Relaxed structures: amorphous SiO2/HfO2 with an oxide layer of 75% Ag and 25% Sm

Each slab has the added oxide between SiO2 below and HfO2 above. Learned potentials melted, quenched and relaxed it. DFT then relaxed only its middle, for up to 12 steps.

A slab (Ag6Hf24O102Si24Sm2), relaxed in r2SCAN:
158
Lattice="10.5 0 0 0 10.5 0 0 0 29" pbc="T T F"
O 1.71 0.561 5.348
O 2.025 3.406 5.476
O 2.77 6.049 5.738
O 9.518 6.581 5.728
O 8.828 3.955 5.787
O 10.242 9.147 5.822
O 4.935 7.755 5.851
O 2.35 8.626 5.856
Si 1.447 2 6.069
O 10.325 1.927 6.192
Si 1.227 9.735 6.192
O 7.623 1.511 6.297
Si 3.375 7.465 6.307
O 7.717 8.217 6.403
Si 2.111 4.739 6.452
Si 9.323 7.994 6.511
Si 8.882 2.516 6.564
Si 9.522 5.212 6.571
Si 6.15 8.318 6.823
O 5.924 9.937 6.915
O 0.576 4.932 6.95
Si 6.875 0.625 7.463
O 2.175 1.933 7.527
O 3.033 4.495 7.748
O 1.116 10.161 7.781
O 8.635 5.38 7.938
O 3.365 7.484 7.932
O 9.944 7.774 8.017
O 8.842 2.826 8.162
O 5.944 7.46 8.203
O 8.086 10.448 8.308
O 5.98 1.523 8.455
Si 1.67 0.915 8.679
Si 8.258 4.146 8.914
Si 4.543 7.228 9.021
O 6.67 3.954 9.137
Si 3.458 4.414 9.271
O 2.925 0.228 9.498
O 4.268 3.071 9.535
Si 5.81 2.67 9.583
O 4.325 5.75 9.647
Si 9.927 8.009 9.627
O 0.83 1.852 9.733
Si 8.714 10.048 9.732
O 10.288 9.636 9.818
O 8.285 8.451 10.033
O 4.213 8.373 10.134
O 2.126 4.176 10.158
O 8.825 4.221 10.411
O 0.103 6.936 10.505
Si 3.708 9.867 10.625
O 8.358 0.691 10.769
Si 1.405 2.889 10.868
O 5.126 0.056 11.049
O 6.138 2.358 11.142
Ag 1.844 6.25 11.434
Ag 6.757 8.043 11.524
O 0.354 3.695 11.823
O 2.273 2.077 11.918
Si 9.247 3.884 11.928
O 2.859 9.786 11.998
Si 5.679 1.142 12.126
Si 8.489 0.9 12.383
O 8.751 2.483 12.575
O 3.692 5.598 12.574
O 6.985 0.579 12.916
O 8.887 5.098 12.902
O 5.21 7.688 12.956
O 9.523 10.368 13.026
O 4.639 1.5 13.304
Si 4.965 6.145 13.403
Hf 2.736 1.007 13.538
O 6.376 5.365 13.512
Sm 2.877 8.06 13.494
Ag 1.98 4.319 13.606
O 0.742 7.617 13.597
Si 7.894 5.762 14.012
O 8.129 7.402 13.969
Hf 9.75 8.672 14.107
O 2.483 9.853 14.602
O 4.284 6.372 14.932
O 1.981 2.011 15.037
Ag 6.603 8.721 14.953
O 8.194 5.238 15.471
Ag 5.359 1.936 15.722
O 2.402 4.707 15.795
O 10.169 9.387 15.821
O 5.311 10.01 15.909
Si 3.842 5.319 16.13
O 5.032 4.221 16.355
Sm 1.804 10.079 16.728
Hf 1.404 3.087 16.757
Ag 8.417 10.244 16.756
O 10.182 3.864 16.868
Hf 8.878 5.247 17.336
O 0.53 1.315 17.518
O 10.217 6.672 17.465
O 3.552 1.085 17.592
O 3.976 6.11 17.562
O 6.831 0.911 17.67
O 7.102 6.452 17.712
Hf 5.065 10.214 17.836
O 3.36 8.875 17.876
Hf 5.764 4.946 18.172
O 7.546 3.858 18.287
O 2.398 3.526 18.381
O 0.767 9.283 18.651
O 5.567 8.677 19.069
Hf 0.042 0.511 19.237
Hf 6.981 2.119 19.24
O 5.214 3.373 19.245
Hf 3.692 7.416 19.161
Hf 10.483 7.509 19.202
O 8.79 8.865 19.171
Hf 3.497 2.208 19.297
Hf 7.277 7.66 19.35
O 5.262 0.923 19.737
O 1.865 6.715 19.681
O 8.723 1.183 19.773
O 5.345 6.199 19.767
O 8.842 6.245 19.756
O 1.868 1.026 19.854
O 0.055 2.271 21.418
O 3.561 2.267 21.423
O 7.061 2.274 21.429
O 0.06 7.517 21.414
O 3.57 7.516 21.419
O 7.077 7.522 21.423
O 0.065 4.989 21.615
O 3.566 4.988 21.619
O 7.065 4.995 21.626
O 0.063 10.243 21.608
O 3.568 10.24 21.611
O 7.066 10.244 21.618
Hf 1.814 0.856 21.896
Hf 5.316 0.859 21.909
Hf 8.814 0.863 21.903
Hf 1.815 6.102 21.901
Hf 5.316 6.107 21.908
Hf 8.819 6.11 21.905
Hf 0.062 3.518 23.007
Hf 3.562 3.517 23.011
Hf 7.063 3.524 23.015
Hf 0.066 8.771 22.997
Hf 3.568 8.77 23.001
Hf 7.071 8.772 23.007
O 1.807 2.222 23.372
O 5.309 2.225 23.385
O 8.815 2.229 23.381
O 1.813 4.665 23.435
O 5.31 4.668 23.439
O 8.816 4.673 23.436
O 1.816 7.474 23.367
O 5.321 7.475 23.378
O 8.826 7.478 23.38
O 1.817 9.916 23.422
O 5.316 9.916 23.431
O 8.819 9.922 23.429

A slab (Ag6Hf24O102Si24Sm2), relaxed in r2SCAN:
158
Lattice="10.5 0 0 0 10.5 0 0 0 29" pbc="T T F"
O 8.546 9.016 5.324
O 9.991 1.163 5.521
O 8.214 6.169 5.554
O 1.482 3.083 5.949
O 9.409 3.753 5.967
O 6.736 4.058 6.15
Si 7.879 7.685 6.088
Si 9.007 10.452 6.076
O 2.165 5.665 6.233
O 6.249 7.796 6.243
O 7.59 0.715 6.293
Si 10.462 2.546 6.31
Si 8.198 4.75 6.397
O 3.49 7.952 6.537
O 4.088 3.887 6.57
Si 2.477 4.132 6.718
O 5.176 10.099 6.759
Si 4.969 8.501 6.981
Si 2.273 7.023 7.131
Si 5.566 3.624 7.198
O 0.841 7.789 7.18
Si 6.334 0.602 7.311
O 9.816 9.944 7.401
O 5.664 2.043 7.511
O 8.616 7.689 7.525
O 10.492 2.224 7.893
Si 10.016 8.405 7.902
O 8.33 4.993 8.014
O 2.137 4.033 8.302
O 5.89 4.426 8.597
O 4.992 8.235 8.57
O 6.987 0.029 8.676
O 2.608 6.528 8.656
Si 7.31 4.896 9.278
O 10.362 8.137 9.425
Si 10.345 1.776 9.464
O 0.793 0.449 9.578
Si 2.436 5.007 9.575
Si 3.746 7.857 9.58
O 2.7 9.113 9.615
O 8.771 1.488 9.857
O 7.32 6.391 9.911
Si 7.67 0.277 10.122
O 3.639 4.367 10.361
O 7.758 3.897 10.453
O 1.09 5.252 10.471
Si 1.779 10.105 10.533
O 0.48 2.78 10.592
O 8.699 9.661 10.657
O 4.056 7.044 10.826
Si 9.873 8.605 10.873
O 6.374 0.17 11.148
Ag 3.383 2.377 11.063
Si 7.655 6.928 11.41
O 0.744 9.211 11.544
O 2.602 0.449 11.61
Si 0.619 4.112 11.566
O 9.219 7.374 11.656
O 6.682 8.145 11.66
Ag 5.101 5.255 11.875
Si 8.037 4.146 12.057
O 9.659 4.24 12.252
Si 6.039 9.477 12.284
O 7.506 5.662 12.391
O 4.489 8.997 12.725
O 1.718 4.155 12.774
O 7.189 3.177 12.96
O 3.063 6.462 13.221
O 6.826 9.968 13.561
Si 4.233 7.552 13.709
Sm 2.212 9.815 13.653
Si 2.76 4.954 13.832
O 4.148 4.059 13.943
O 5.574 6.776 13.872
Hf 6.056 3.354 14.723
O 3.48 8.29 14.937
O 7.282 1.56 15.042
Si 7.237 10.429 15.074
O 3.221 0.353 15.175
Ag 7.15 7.334 15.163
O 2.065 5.165 15.279
O 8.734 9.806 15.318
Ag 9.275 2.18 15.444
Ag 3.024 2.532 15.525
O 6.939 4.812 15.558
Ag 9.158 5.075 15.672
O 1.072 9.241 15.695
O 0.668 2.554 16.069
O 6.16 9.728 16.05
O 5.336 2.593 16.398
O 10.421 6.688 16.577
Hf 9.8 8.686 16.606
Hf 2.883 9.5 16.581
Hf 1.536 5.66 17.156
O 7.883 7.906 17.209
O 2.57 7.388 17.582
O 8.034 3.674 17.744
O 2.701 3.87 17.689
O 2.204 0.591 17.78
O 7.362 0.603 17.922
Hf 1.172 2.437 17.915
Sm 6.988 5.795 17.866
Hf 6.475 9.167 18.007
Hf 6.424 2.439 18.052
O 4.393 9.63 18.13
O 9.938 9.72 18.217
O 0.291 4.455 18.357
O 5.499 4.303 18.64
O 5.498 7.386 18.646
O 10.144 1.962 19.104
O 4.855 1.876 19.221
Hf 3.639 7.506 19.328
Hf 8.798 0.398 19.373
Hf 3.43 0.467 19.403
Hf 3.786 3.811 19.395
Hf 9.126 3.847 19.42
O 2.873 5.672 19.745
O 2.393 2.232 19.846
O 8 5.47 19.798
O 7.474 9.359 19.803
O 7.723 2.235 19.899
O 2.604 9.137 19.92
O 3.73 0.401 21.51
O 8.982 0.403 21.519
O 3.729 3.904 21.512
O 8.979 3.906 21.519
O 3.731 7.403 21.511
O 8.982 7.402 21.518
O 1.203 0.408 21.71
O 6.455 0.41 21.71
O 1.201 3.907 21.707
O 6.454 3.909 21.71
O 1.204 7.407 21.709
O 6.455 7.409 21.712
Hf 2.317 2.158 21.995
Hf 7.569 2.159 22.002
Hf 2.318 5.657 21.995
Hf 7.569 5.658 22.004
Hf 2.319 9.157 21.996
Hf 7.57 9.158 22.003
Hf 4.982 0.406 23.096
Hf 10.234 0.407 23.102
Hf 4.982 3.907 23.096
Hf 10.234 3.907 23.101
Hf 4.982 7.407 23.097
Hf 10.234 7.406 23.101
O 0.88 2.158 23.523
O 3.687 2.155 23.466
O 6.128 2.158 23.523
O 8.939 2.159 23.475
O 0.882 5.656 23.522
O 3.689 5.659 23.467
O 6.129 5.657 23.524
O 8.939 5.659 23.477
O 0.881 9.158 23.522
O 3.689 9.155 23.468
O 6.129 9.16 23.523
O 8.94 9.155 23.476

A slab (Ag6Hf24O102Si24Sm2), relaxed in r2SCAN:
158
Lattice="10.5 0 0 0 10.5 0 0 0 29" pbc="T T F"
O 1.194 2.421 5.291
O 9.444 0.815 5.65
O 3.773 2.955 5.716
O 1.853 4.984 5.673
O 1.628 7.661 5.768
O 5.391 8.342 5.925
O 7.312 9.922 5.949
Si 2.246 3.444 6.008
O 3.962 6.274 5.995
O 5.031 0.62 6.065
Si 0.433 1.247 6.112
O 1.341 10.381 6.069
O 9.752 8.802 6.239
Si 2.404 6.354 6.363
O 6.418 5.698 6.496
Si 0.856 8.887 6.507
Si 5.823 9.786 6.538
Si 8.786 10.09 6.502
Si 4.861 2.137 6.623
O 6.269 3.005 6.635
Si 5.295 6.881 6.638
Si 6.443 4.4 7.488
O 0.125 1.775 7.616
O 2.088 3.343 7.607
O 2.34 6.485 7.992
O 1.108 8.76 8.104
O 8.699 10.322 8.117
O 4.353 1.982 8.174
O 5.27 7.155 8.24
O 5.719 9.681 8.167
O 5.158 4.375 8.483
O 7.704 4.504 8.519
Si 0.986 2.712 8.596
Ag 3.038 10.404 8.858
Si 1.553 7.498 9.006
Si 5.941 8.342 9.096
O 0.121 3.906 9.243
Si 4.686 3.085 9.325
O 7.564 8.491 9.403
O 0.311 6.62 9.466
Si 8.46 9.846 9.638
O 1.579 1.739 9.739
O 5.892 2.323 9.985
Si 7.709 4.626 10.188
Si 0.025 5.213 10.258
O 2.379 7.997 10.283
O 7.646 0.495 10.42
O 3.499 3.302 10.365
O 9.848 9.693 10.496
O 8.965 5.495 10.607
O 5.451 8.013 10.583
O 6.385 5.421 10.739
O 7.999 3.179 10.904
Si 7.037 1.87 11.004
Si 2.57 2.12 11.012
O 3.432 0.686 11.092
O 0.904 4.979 11.532
O 3.929 6.221 11.508
Si 5.528 6.602 11.482
Si 2.915 7.444 11.743
Si 10.349 9.753 12.058
O 3.645 8.775 12.329
O 1.433 10.063 12.32
O 6.385 1.632 12.425
O 1.931 2.403 12.4
Si 3.062 10.29 12.435
O 10.059 8.246 12.6
O 9.523 0.333 12.909
O 1.867 7.034 12.897
O 5.912 6.855 13
Sm 0.921 4.015 13.584
Si 0.48 7.418 13.64
O 3.825 0.421 13.689
Hf 5.66 1.181 14.191
Si 9.282 1.15 14.313
O 9.857 2.611 14.257
O 10.25 6.099 14.261
Ag 7.248 7.442 14.394
Ag 4.431 7.786 14.626
O 7.699 0.946 14.659
O 0.709 8.248 14.993
O 5.168 2.758 15.112
O 2.467 3.962 15.174
O 9.779 0.265 15.639
O 5.888 10.346 15.781
O 8.404 8.205 15.886
O 3.204 8.967 16.05
Hf 10.004 6.82 16.244
Hf 3.663 3.119 16.319
Sm 1.28 9.918 16.415
Hf 7.873 10.121 16.38
O 2.911 1.223 16.599
Ag 6.696 5.357 16.861
O 0.873 5.547 16.977
Hf 4.355 10.107 17.11
O 4.732 4.658 17.316
O 8.752 5.663 17.416
O 0.154 8.25 17.56
O 7.827 1.187 17.712
O 5.481 8.561 17.725
O 5.021 1.559 18.024
O 8.113 9.227 18.361
O 2.696 3.436 18.659
Hf 1.267 5.041 18.756
O 3.07 10.376 18.841
Ag 9.878 1.578 18.949
Hf 6.701 1.74 19.175
Hf 4.457 5.051 19.225
O 2.833 6.137 19.203
Ag 2.775 8.293 19.341
Hf 6.51 8.406 19.328
Hf 9.691 8.42 19.291
Hf 3.515 1.722 19.361
O 7.553 3.539 19.377
Hf 8.687 5.126 19.4
O 10.387 3.756 19.564
O 8.03 7.039 19.692
O 0.071 6.508 19.76
O 5.456 6.662 19.832
O 0.07 10.113 19.837
O 5.072 3.124 19.906
O 5.96 10.346 19.898
O 4.004 1.503 21.474
O 9.254 1.505 21.472
O 4.003 5.006 21.473
O 9.253 5.006 21.471
O 4.003 8.504 21.471
O 9.253 8.507 21.471
O 1.282 1.497 21.669
O 6.531 1.499 21.669
O 1.281 4.996 21.668
O 6.532 4.997 21.67
O 1.281 8.498 21.668
O 6.531 8.498 21.668
Hf 0.169 3.247 21.956
Hf 5.419 3.249 21.958
Hf 0.169 6.748 21.954
Hf 5.419 6.748 21.956
Hf 0.168 10.248 21.957
Hf 5.418 10.247 21.956
Hf 2.754 1.497 23.058
Hf 8.005 1.498 23.058
Hf 2.754 4.997 23.057
Hf 8.005 4.998 23.056
Hf 2.755 8.496 23.056
Hf 8.005 8.497 23.057
O 4.049 3.252 23.429
O 9.3 3.253 23.427
O 4.05 6.752 23.429
O 9.3 6.753 23.427
O 4.05 10.249 23.428
O 9.3 10.252 23.43
O 1.608 3.246 23.483
O 6.859 3.247 23.485
O 1.609 6.746 23.48
O 6.86 6.747 23.482
O 1.609 10.246 23.482
O 6.859 10.248 23.481

A slab (Ag6Hf24O102Si24Sm2), relaxed in r2SCAN:
158
Lattice="10.5 0 0 0 10.5 0 0 0 29" pbc="T T F"
O 4.05 3.231 5.428
O 6.595 4.036 5.5
O 1.349 4.02 5.68
O 7.47 6.649 5.691
O 6.12 1.372 5.837
O 5.039 7.69 5.846
O 3.249 5.728 5.91
Si 5.555 2.891 6.012
O 6.96 9.418 6.047
O 9.084 4.483 6.099
Si 2.902 4.169 6.16
Si 7.578 5.099 6.264
Si 6.583 7.89 6.327
O 8.576 0.774 6.519
Si 0.034 3.964 6.664
Si 3.808 7.034 6.674
Si 7.029 0.372 6.773
O 2.605 8.134 6.784
O 0.534 10.145 7.016
O 0.008 2.388 7.052
Si 9.966 0.881 7.329
O 5.448 2.96 7.619
Si 1.488 8.949 7.67
O 2.979 3.756 7.751
O 6.995 5.216 7.8
O 0.316 5.029 7.856
O 4.504 6.445 8.048
O 6.71 7.757 7.951
O 0.514 7.755 8.226
O 6.599 0.377 8.398
Si 6.077 6.374 8.518
Si 4.164 3.02 8.575
O 2.411 9.719 8.756
O 9.461 0.794 8.858
Si 0.559 6.25 8.867
O 3.743 1.508 8.984
Si 2.551 0.608 9.536
O 1.262 1.589 9.496
O 1.95 5.969 9.572
O 4.375 3.949 9.879
Si 6.629 0.702 10.006
Ag 8.146 3.828 10.122
O 6.013 6.068 10.101
O 9.949 6.256 10.146
Si 10.32 1.131 10.174
O 6.587 2.255 10.221
Ag 1.633 3.892 10.168
O 5.327 10.422 10.717
Si 5.088 4.976 10.896
O 9.798 2.383 10.987
O 0.179 10.269 10.978
O 7.768 0.042 11.058
O 2.804 0.348 11.103
Si 4.264 0.536 11.741
Si 10.31 6.476 11.725
O 3.921 5.618 11.799
O 6.153 4.235 11.874
O 4.59 2.058 12.108
O 10.105 8.032 12.212
O 1.278 5.988 12.279
O 2.988 7.993 12.423
Si 10.476 9.606 12.433
O 9.267 5.472 12.509
Si 7.731 0.308 12.679
Si 5.904 2.836 12.674
Ag 0.277 3.07 12.666
Si 2.812 6.393 12.666
O 7.198 1.856 12.947
O 4.002 10.323 13.201
O 9.291 10.472 13.157
O 1.308 9.756 13.382
Si 2.833 9.188 13.494
O 6.825 9.898 13.676
O 5.322 3.348 14.111
Si 9.257 5.071 14.105
O 3.096 6.117 14.248
Ag 7.961 8.136 14.351
O 0.024 4.095 14.514
O 7.892 4.383 14.596
O 9.39 6.514 14.844
O 3.356 8.787 14.966
Ag 3.278 3.814 15.102
Sm 5.308 10.291 15.464
Hf 6.375 3.903 15.751
Hf 4.124 7.01 15.841
O 5.768 8.102 16.104
O 6.092 1.941 16.158
O 5.034 5.259 16.171
Sm 0.326 2.741 16.406
O 0.757 8.351 16.37
Hf 10.271 6.679 16.665
O 2.251 3.705 17.102
O 9.818 4.615 17.173
O 6.859 10.186 17.207
O 3.613 10.453 17.3
O 9.151 1.437 17.394
O 3.114 7.538 17.453
O 8.669 7.506 17.5
O 1.097 0.809 17.672
O 7.298 3.725 17.685
Hf 1.807 9.394 17.682
Hf 7.127 1.574 17.844
Hf 6.788 8.354 18.049
O 0.502 6.548 18.552
O 5.702 6.673 18.58
Hf 8.928 4.076 18.912
O 0.291 2.997 19.042
Hf 2.151 3.824 19.023
Hf 10.127 0.924 19.083
O 5.622 1.7 19.097
O 0.15 9.426 19.06
Hf 4.197 0.398 19.176
O 5.267 9.131 19.18
Ag 5.516 4.383 19.322
Hf 4.029 7.406 19.252
Hf 9.619 7.683 19.364
O 8.012 8.97 19.637
O 2.777 9.187 19.624
O 2.91 2.132 19.676
O 8.342 2.142 19.651
O 2.97 5.596 19.68
O 8.401 5.788 19.712
O 4.184 0.437 21.345
O 9.433 0.438 21.338
O 4.181 3.933 21.345
O 9.431 3.935 21.34
O 4.179 7.432 21.339
O 9.429 7.433 21.334
O 1.654 0.436 21.539
O 6.901 0.433 21.535
O 1.651 3.934 21.539
O 6.9 3.932 21.538
O 1.648 7.434 21.528
O 6.899 7.433 21.528
Hf 2.768 2.186 21.829
Hf 8.017 2.183 21.822
Hf 2.765 5.686 21.823
Hf 8.015 5.684 21.817
Hf 2.765 9.183 21.82
Hf 8.015 9.183 21.815
Hf 0.179 0.433 22.926
Hf 5.43 0.431 22.93
Hf 0.176 3.934 22.928
Hf 5.429 3.932 22.93
Hf 0.176 7.434 22.92
Hf 5.428 7.431 22.923
O 4.131 2.187 23.309
O 6.574 2.18 23.349
O 9.38 2.186 23.3
O 1.321 5.687 23.347
O 4.129 5.687 23.3
O 6.573 5.684 23.345
O 9.378 5.689 23.296
O 1.323 9.181 23.345
O 4.131 9.182 23.295
O 6.574 9.179 23.345
O 9.38 9.185 23.29
O 1.322 2.184 23.353

A slab (Ag6Hf24O102Si24Sm2), relaxed in r2SCAN:
158
Lattice="10.5 0 0 0 10.5 0 0 0 29" pbc="T T F"
O 5.556 5.339 5.452
O 2.915 6.08 5.479
O 3.831 10.454 5.492
O 4.749 7.971 5.573
O 6.627 9.704 5.596
O 1.243 9.675 5.727
O 7.293 3.114 6.005
Si 4.431 6.442 5.958
O 9.223 9.119 5.995
Si 5.069 9.499 6.032
O 1.045 4.351 6.113
O 0.517 7.113 6.111
Si 2.395 0.167 6.29
O 1.891 1.73 6.345
O 9.864 2.401 6.416
Si 1.555 5.878 6.369
Si 6.113 4.17 6.451
Si 0.204 8.68 6.503
Si 7.862 9.688 6.672
Si 0.844 2.901 6.849
O 4.822 3.277 6.923
Si 8.362 2.306 6.982
O 8.015 0.734 7.161
O 4.457 6.346 7.572
O 5.171 9.845 7.631
O 6.718 4.893 7.79
O 2.683 10.059 7.777
O 7.599 8.615 7.887
O 1.917 5.953 7.95
O 0.293 8.938 8.11
Si 4.509 2.993 8.503
O 8.348 3.036 8.453
O 0.941 3.118 8.463
Si 3.371 5.82 8.635
Si 4.021 10.445 8.612
O 3.85 1.557 8.702
Si 7.117 3.914 9.033
O 3.652 4.265 9.052
O 5.878 2.934 9.376
Si 7.618 8.293 9.475
Si 0.03 8.5 9.647
O 9.106 7.752 9.787
O 3.643 6.783 9.901
Si 0.53 3.289 10.02
O 6.603 7.145 10.01
O 1.073 7.407 10.224
O 4.134 9.982 10.154
O 7.558 4.708 10.335
O 7.348 9.619 10.341
O 9.987 2.086 10.406
O 0.115 4.835 10.355
O 0.026 9.889 10.494
O 1.774 3.005 10.997
Si 6.688 5.886 11.022
Si 0.874 6.05 11.169
Si 10.117 0.737 11.311
O 5.179 5.281 11.27
Si 3.797 6.188 11.415
Si 4.368 0.159 11.638
O 2.352 5.475 11.59
O 5.93 0.674 11.758
O 3.542 1.544 11.843
Si 7.283 10.214 11.86
O 8.685 0.541 12.052
Ag 5.373 3.032 12.249
O 0.875 0.962 12.343
Si 2.066 2.1 12.293
O 7.394 6.203 12.418
O 0.132 6.619 12.45
O 4.049 7.099 12.685
Ag 1.947 8.456 12.782
O 3.899 9.701 12.812
O 7.015 9.211 13.063
O 2.174 2.845 13.709
O 6.704 3.963 13.735
Si 7.314 5.444 13.869
Sm 5.237 8.358 14.061
Ag 0.033 7.057 14.382
O 8.755 5.358 14.647
O 6.467 6.524 14.787
Ag 9.609 3.381 15.171
Ag 6.611 3.118 15.636
Ag 2.229 7.899 15.619
Hf 2.277 2.513 15.687
O 3.199 0.86 15.777
O 0.301 1.673 15.824
O 4.268 8.632 16.237
O 10.214 7.783 16.274
O 3.701 3.765 16.428
Sm 8.083 6.927 16.364
O 6.885 8.759 17.43
Hf 3.358 10.217 17.445
O 1.421 9.716 17.537
O 8.703 5.204 17.571
O 1.331 2.834 17.703
O 6.297 2.874 17.68
O 6.289 5.952 17.734
Hf 0.111 0.926 17.768
Hf 4.881 4.365 17.896
O 0.818 5.927 17.964
Hf 5.137 7.761 17.968
O 9.143 2.271 18.15
O 3.741 6.29 18.075
Hf 0.164 8.096 18.21
Hf 10.203 4.16 18.326
O 9.422 9.869 18.384
O 3.704 1.335 18.509
O 4.155 9.111 18.879
O 8.872 7.477 18.987
Hf 7.649 9.299 19.236
Hf 7.479 2.553 19.283
Hf 2.431 2.448 19.427
O 3.578 4.139 19.383
Hf 7.644 5.802 19.365
Hf 2.263 5.874 19.367
O 0.938 1.052 19.643
O 6.889 0.649 19.656
O 6.279 4.241 19.807
O 8.864 4.194 19.826
O 1.279 7.631 19.806
O 6.39 7.645 19.792
O 1.078 4.202 19.879
O 2.316 2.442 21.48
O 7.566 2.442 21.479
O 2.318 5.942 21.483
O 7.567 5.943 21.48
O 2.321 9.436 21.485
O 7.568 9.439 21.481
O 5.04 2.45 21.674
O 10.289 2.441 21.673
O 10.29 5.945 21.677
O 5.038 5.952 21.676
O 5.04 9.447 21.676
O 10.292 9.441 21.676
Hf 0.906 0.692 21.963
Hf 6.155 0.697 21.962
Hf 0.905 4.193 21.963
Hf 6.155 4.2 21.962
Hf 0.909 7.693 21.968
Hf 6.157 7.699 21.965
Hf 3.569 2.448 23.064
Hf 8.817 2.441 23.063
Hf 3.569 5.948 23.068
Hf 8.82 5.942 23.065
Hf 3.572 9.446 23.069
Hf 8.821 9.441 23.065
O 2.274 0.698 23.438
O 7.522 0.696 23.437
O 2.273 4.198 23.438
O 7.523 4.196 23.437
O 2.278 7.692 23.444
O 7.528 7.693 23.439
O 4.716 0.699 23.487
O 9.965 0.691 23.487
O 4.716 4.199 23.488
O 9.965 4.19 23.486
O 4.721 7.7 23.495
O 9.97 7.693 23.493

A slab (Ag6Hf24O102Si24Sm2), relaxed in r2SCAN:
158
Lattice="10.5 0 0 0 10.5 0 0 0 28" pbc="T T F"
O 7.792 6.409 5.129
O 9.318 0.576 5.242
O 5.131 6.697 5.237
O 4.4 3.028 5.319
O 6.5 4.325 5.282
O 0.735 9.336 5.266
O 9.634 3.344 5.413
O 1.735 3.892 5.504
O 2.828 7.731 5.526
O 7.236 1.981 5.568
O 10.344 5.91 5.62
Si 6.416 5.857 5.704
Si 8.843 1.992 5.903
Si 5.953 2.95 5.884
O 9.013 8.357 5.882
Si 0.259 4.372 6.023
Si 9.833 9.723 5.979
Si 9.035 6.769 6.084
Si 2.049 9.017 6.124
Si 3.193 3.701 6.232
O 2.794 10.474 6.231
Si 3.943 6.858 6.339
O 3.531 5.275 6.713
O 6.294 5.914 7.333
O 3.059 2.506 7.354
O 9.304 1.963 7.472
O 5.747 2.725 7.473
Si 2.815 0.906 7.584
O 4.352 7.884 7.576
O 1.593 8.544 7.606
O 9.842 10.011 7.579
O 0.318 4.396 7.651
O 8.743 6.346 7.657
Si 10.226 0.905 8.306
O 1.346 0.961 8.275
Si 7.461 5.685 8.435
O 3.918 0.04 8.469
O 7.516 4.09 8.752
Si 6.145 3.239 8.927
Si 4.171 8.914 8.856
Si 0.553 4.991 9.121
O 1.093 6.516 9.059
Si 1.438 8.088 9.141
O 4.977 4.225 9.541
O 7.167 6.593 9.719
O 2.918 8.383 9.756
O 5.462 8.666 9.823
O 9.826 0.847 9.872
O 6.409 2.001 9.914
O 1.639 4.056 9.929
O 0.39 8.961 9.978
O 9.738 4.964 10.113
Si 6.167 7.451 10.653
Si 10.299 10.171 10.903
Si 4.902 4.742 11.09
O 5.12 6.339 11.222
O 9.406 7.237 11.332
Si 6.129 2.13 11.513
Si 1.872 4.391 11.507
Si 9.907 5.742 11.548
Ag 2.844 0.769 11.844
O 6.048 3.805 11.802
O 3.459 4.473 11.781
O 1.041 5.773 11.781
O 9.017 9.695 11.789
O 4.764 1.42 11.89
O 6.986 8.054 11.913
O 0.881 0.17 11.974
Si 8.564 8.225 12.293
O 7.377 1.672 12.42
O 1.211 3.33 12.551
O 9.133 5.175 12.859
Ag 1.394 9.4 13.563
Ag 6.753 0.084 13.674
Sm 7.939 3.401 13.788
O 8.954 7.88 13.833
Ag 4.271 2.172 14.03
Ag 4.037 9.753 14.015
Si 0.951 3.608 14.159
O 0.858 5.238 14.454
O 5.981 3.589 14.611
O 10.089 2.955 14.732
Hf 9.659 6.232 14.823
O 5.98 9.075 14.819
O 2.297 3.122 14.92
O 2.288 8.319 15.044
Ag 2.924 6.081 15.138
O 8.591 4.872 15.696
O 10.456 7.069 16.511
O 4.078 1.964 16.75
O 7.86 2.339 16.738
Sm 5.794 3.422 16.746
O 4.388 7.393 16.745
Hf 6.018 8.863 16.728
O 4.142 9.903 16.733
O 7.845 10.09 16.668
O 7.695 7.497 16.778
O 0.663 1.946 16.889
O 0.672 9.639 16.916
Hf 2.413 3.108 16.971
Hf 9.599 3.347 16.981
Hf 2.575 8.713 16.956
O 3.685 4.662 17.241
Hf 9.331 8.863 17.181
O 0.941 4.518 17.285
O 6.098 5.105 18.152
Hf 4.247 0.741 18.349
Hf 7.688 0.954 18.286
O 9.201 4.97 18.314
Hf 0.438 6.136 18.283
Hf 4.366 6.208 18.312
Hf 0.715 0.665 18.413
Hf 7.644 6.276 18.368
O 6.014 10.201 18.364
O 2.331 7.165 18.507
O 2.484 10.107 18.606
O 9.385 10.209 18.685
O 2.431 2.203 18.825
O 5.939 2.166 18.798
O 9.45 2.258 18.793
O 5.952 7.532 18.837
O 9.428 7.542 18.823
O 0.675 1.073 20.462
O 4.172 1.074 20.462
O 7.673 1.075 20.463
O 0.675 6.325 20.454
O 4.175 6.326 20.454
O 7.676 6.325 20.455
O 4.172 3.6 20.649
O 7.678 8.854 20.648
O 0.675 3.6 20.652
O 7.673 3.601 20.651
O 0.674 8.852 20.651
O 4.18 8.853 20.651
Hf 2.423 2.483 20.944
Hf 5.922 2.486 20.941
Hf 9.423 2.485 20.943
Hf 2.427 7.737 20.934
Hf 5.928 7.737 20.935
Hf 9.425 7.736 20.937
Hf 0.676 5.072 22.039
Hf 4.174 5.073 22.037
Hf 7.675 5.073 22.039
Hf 0.675 10.32 22.045
Hf 4.177 10.32 22.044
Hf 7.676 10.321 22.045
O 2.422 1.113 22.42
O 5.92 1.117 22.417
O 9.427 1.115 22.417
O 2.423 6.365 22.407
O 5.925 6.368 22.409
O 9.427 6.366 22.411
O 2.425 3.923 22.469
O 5.922 3.927 22.463
O 9.424 3.925 22.466
O 2.428 9.171 22.464
O 5.93 9.174 22.466
O 9.423 9.172 22.469
